Relaxed structures: Fm-3m LaP(100) on Pca21 PtGeSe(010)

2 cells of LaP(100) on 1 of PtGeSe(010), with [010] along [001]; the film is strained by −0.2% and −0.7% in the plane and +0.4% along its normal. The learned potential PET-MAD placed the film on the substrate, for up to three pairs of terminations. DFT then relaxed up to 6 Å on each side of the interface, with the rest of the substrate held and the rest of the film rigid, and the same atoms of each slab alone.

The interface (16 Ge, 16 La, 16 P, 16 Pt and 16 Se atoms), relaxed in r2SCAN+rVV10:
80
Lattice="6.0099 0 0 0 6.0374 0 0 0 60.48" pbc="T T F"
Se 0.707 3.715 6.904
Se 3.711 5.343 6.906
Pt 2.983 3.028 7.783
Pt 5.991 6.031 7.781
Ge 2.283 0.704 8.318
Ge 5.288 2.317 8.318
Ge 2.249 3.743 9.963
Ge 5.253 5.313 9.96
Pt 6.002 3.059 10.616
Pt 2.996 5.999 10.616
Se 0.676 0.713 11.36
Se 3.685 2.306 11.362
Se 0.693 3.721 13.038
Se 3.698 5.335 13.038
Pt 0.022 0.053 13.79
Pt 3.027 2.965 13.79
Ge 2.297 0.715 14.491
Ge 5.302 2.304 14.491
Ge 2.297 3.734 16.015
Ge 5.302 5.322 16.015
Pt 0.022 3.072 16.716
Pt 3.027 5.984 16.716
Se 0.693 0.702 17.468
Se 3.698 2.316 17.468
Se 0.693 3.721 19.131
Se 3.698 5.335 19.131
Pt 0.022 0.053 19.882
Pt 3.027 2.965 19.882
Ge 2.297 0.715 20.583
Ge 5.302 2.304 20.583
Ge 2.297 3.734 22.108
Ge 5.302 5.322 22.108
Pt 0.022 3.072 22.809
Pt 3.027 5.984 22.809
Se 0.693 0.702 23.56
Se 3.698 2.316 23.56
Se 0.694 3.723 25.239
Se 3.699 5.333 25.239
Pt 0.017 0.037 25.991
Pt 3.022 2.982 25.991
Ge 2.276 0.729 26.655
Ge 5.281 2.289 26.654
Ge 2.328 3.748 28.255
Ge 5.333 5.306 28.255
Pt 0.058 3.041 28.853
Pt 3.063 6.013 28.854
Se 0.782 0.716 29.58
Se 3.787 2.301 29.579
P 0.884 3.045 32.459
La 3.918 3.034 32.494
La 0.913 6.006 32.493
P 3.889 5.997 32.458
La 0.899 3.006 35.467
P 3.899 3.003 35.493
P 0.894 6.037 35.493
La 3.904 6.033 35.466
P 0.893 3.01 38.503
La 3.898 3.01 38.503
La 0.893 6.029 38.503
P 3.898 6.029 38.503
La 0.893 3.01 41.541
P 3.898 3.01 41.541
P 0.893 6.029 41.541
La 3.898 6.029 41.541
P 0.893 3.01 44.579
La 3.898 3.01 44.579
La 0.893 6.029 44.579
P 3.898 6.029 44.579
La 0.893 3.01 47.617
P 3.898 3.01 47.617
P 0.893 6.029 47.617
La 3.898 6.029 47.617
P 0.891 3.015 50.632
La 3.902 3.017 50.6
La 0.897 6.036 50.6
P 3.896 6.034 50.632
La 3.903 0.002 53.548
La 0.898 3.02 53.548
P 0.897 0.001 53.599
P 3.902 3.02 53.599

The strained slab of Fm-3m LaP(100) alone (16 La and 16 P atoms), relaxed in r2SCAN+rVV10:
32
Lattice="6.0099 0 0 0 6.0374 0 0 0 34.56" pbc="T T F"
P 0.932 3.009 6.727
La 3.938 3.007 6.749
P 3.937 6.027 6.727
La 0.933 6.026 6.75
La 0.932 3.006 9.698
P 3.937 3.006 9.697
P 0.932 6.025 9.697
La 3.937 6.024 9.698
P 0.931 3.003 12.727
La 3.936 3.003 12.727
La 0.931 6.021 12.727
P 3.936 6.021 12.727
La 0.931 3.003 15.765
P 3.936 3.003 15.765
P 0.931 6.021 15.765
La 3.936 6.021 15.765
P 0.931 3.003 18.803
La 3.936 3.003 18.803
La 0.931 6.021 18.803
P 3.936 6.021 18.803
La 0.931 3.003 21.842
P 3.936 3.003 21.842
P 0.931 6.021 21.842
La 3.936 6.021 21.842
La 3.94 3.009 24.825
La 0.935 6.028 24.825
P 0.929 3.007 24.856
P 3.934 6.026 24.856
La 0.936 3.012 27.772
P 3.94 3.012 27.824
P 0.935 6.031 27.824
La 3.94 6.031 27.772
